Relaxed crystal structures

GdTiO3 (Pnma), relaxed in r2SCAN+rVV10:
{"group": "Pnma", "cell": {"a": 5.703, "b": 7.626, "c": 5.353}, "sites": [["Gd", "4c", 0.073, 0.25, 0.4784], ["Ti", "4a", 0, 0, 0], ["O", "4c", 0.4668, 0.25, 0.6119], ["O", "8d", 0.1952, 0.5532, 0.6935]]}

GdPt3Si (P4mm), relaxed in r2SCAN+rVV10:
{"group": "P4mm", "cell": {"a": 4.025, "c": 5.447}, "sites": [["Gd", "1a", 0, 0, 0], ["Pt", "1b", 0.5, 0.5, 0.1515], ["Pt", "2c", 0.5, 0, 0.5039], ["Si", "1b", 0.5, 0.5, 0.7365]]}

GdRuGa3 (Pm-3m), relaxed in r2SCAN+rVV10:
{"group": "Pm-3m", "cell": {"a": 6.39}, "sites": [["Gd", "3c", 0, 0.5, 0.5], ["Ru", "3d", 0.5, 0, 0], ["Ga", "1b", 0.5, 0.5, 0.5], ["Ga", "8g", 0.2088, 0.2088, 0.2088]]}

GdZnGa3 (Pm-3m), relaxed in r2SCAN+rVV10:
{"group": "Pm-3m", "cell": {"a": 6.522}, "sites": [["Gd", "3c", 0, 0.5, 0.5], ["Zn", "3d", 0.5, 0, 0], ["Ga", "1b", 0.5, 0.5, 0.5], ["Ga", "8g", 0.2073, 0.2073, 0.2073]]}

GdNiSi3 (Cmmm), relaxed in r2SCAN+rVV10:
{"group": "Cmmm", "cell": {"a": 3.93, "b": 20.971, "c": 3.963}, "sites": [["Gd", "4i", 0, 0.1685, 0], ["Ni", "4j", 0, 0.3905, 0.5], ["Si", "4i", 0, 0.444, 0], ["Si", "4j", 0, 0.0561, 0.5], ["Si", "4j", 0, 0.2824, 0.5]]}

GdZnSi3 (Cmmm), relaxed in r2SCAN+rVV10:
{"group": "Cmmm", "cell": {"a": 4.195, "b": 20.701, "c": 4.197}, "sites": [["Gd", "4i", 0, 0.1655, 0], ["Zn", "4j", 0, 0.3867, 0.5], ["Si", "4i", 0, 0.4444, 0], ["Si", "4j", 0, 0.0556, 0.5], ["Si", "4j", 0, 0.2748, 0.5]]}

GdPdSi3 (P2/m), relaxed in r2SCAN+rVV10:
{"group": "P2/m", "cell": {"a": 4.108, "b": 4.025, "c": 11.014, "beta": 100.66}, "sites": [["Gd", "2m", 0.1707, 0, 0.3396], ["Pd", "2n", 0.3629, 0.5, 0.7778], ["Si", "2m", 0.4747, 0, 0.1045], ["Si", "2n", 0.071, 0.5, 0.1079], ["Si", "2n", 0.2787, 0.5, 0.5574]]}

GdPdSi3 (I4mm), relaxed in r2SCAN+rVV10:
{"group": "I4mm", "cell": {"a": 4.249, "c": 9.554}, "sites": [["Gd", "2a", 0, 0, 0], ["Pd", "2a", 0, 0, 0.6459], ["Si", "2a", 0, 0, 0.3991], ["Si", "4b", 0, 0.5, 0.2635]]}

GdZnSi3 (I4mm), relaxed in r2SCAN+rVV10:
{"group": "I4mm", "cell": {"a": 4.499, "c": 8.845}, "sites": [["Gd", "2a", 0, 0, 0], ["Zn", "2a", 0, 0, 0.6298], ["Si", "2a", 0, 0, 0.3594], ["Si", "4b", 0, 0.5, 0.25]]}
